Cubic MgTlH3 from first principles

The formula and the starting structure were drawn at random, so another structure may well be more stable.

Method
The geometry is from PBE (VASP, 520 eV cutoff) under symmetry constraints. Single-point runs followed with the hybrid HSE06@PBE (GPAW) and TASK (GPAW). Values from the machine-learned potential PET-OMAD-S follow a separate relaxation.

Spin-orbit coupling is left out of the properties listed below, though the crystal holds Tl.

Structure
data_MgTlH3
_symmetry_space_group_name_H-M 'Pm-3m'
_symmetry_Int_Tables_number 221
_cell_length_a 4.039
_cell_length_b 4.039
_cell_length_c 4.039
_cell_angle_alpha 90
_cell_angle_beta 90
_cell_angle_gamma 90
loop_
_atom_site_label
_atom_site_fract_x
_atom_site_fract_y
_atom_site_fract_z
H1 0 0.5 0.5
Mg1 0.5 0.5 0.5
Tl1 0 0 0

Mg has 6 H at 2.02 Å.

Stability
At 0 K, PBE finds no imaginary vibration at the zone centre. In PBE it is unstable against its elements.

Properties
Property | Method and value
Band gap (eV) | PBE gives 0.93, HSE06@PBE gives 1.41, TASK gives 2.09
Formation energy (eV/atom) | PBE gives 0.069, PET-OMAD-S gives 0.047
Volume per atom (Å³) | PBE gives 13.18, PET-OMAD-S gives 12.56
Mean static permittivity | PBE gives 91.6
Bulk modulus (GPa) | PBE gives 39, PET-OMAD-S gives 41
Harmonic-mean electron mass (m_e) | PBE gives 0.254, TASK gives 0.264
Harmonic-mean hole mass (m_e) | PBE gives 0.41, TASK gives 0.47

In PBE the gap is indirect; the valence edge is mainly H s and Tl s; the conduction edge is mainly Tl p. In Quantum ESPRESSO, PBE gives a mean static permittivity of 74.7.

Computing times, on virtual CPUs of a shared server
Method | k-points | One run
PBE (VASP) | 6×6×6 | not given
TASK (GPAW) | 6×6×6 | 31 s on 2 CPUs
HSE06@PBE (GPAW) | 4×4×4 | 56 s on 1 CPU
PET-OMAD-S | n/a | under 1 s on 1 CPU
One run is the wall time to compute the 5-atom cell from scratch, at fixed geometry with those k-points, plus any analysis of its bands, orbitals and charges, which differs between methods.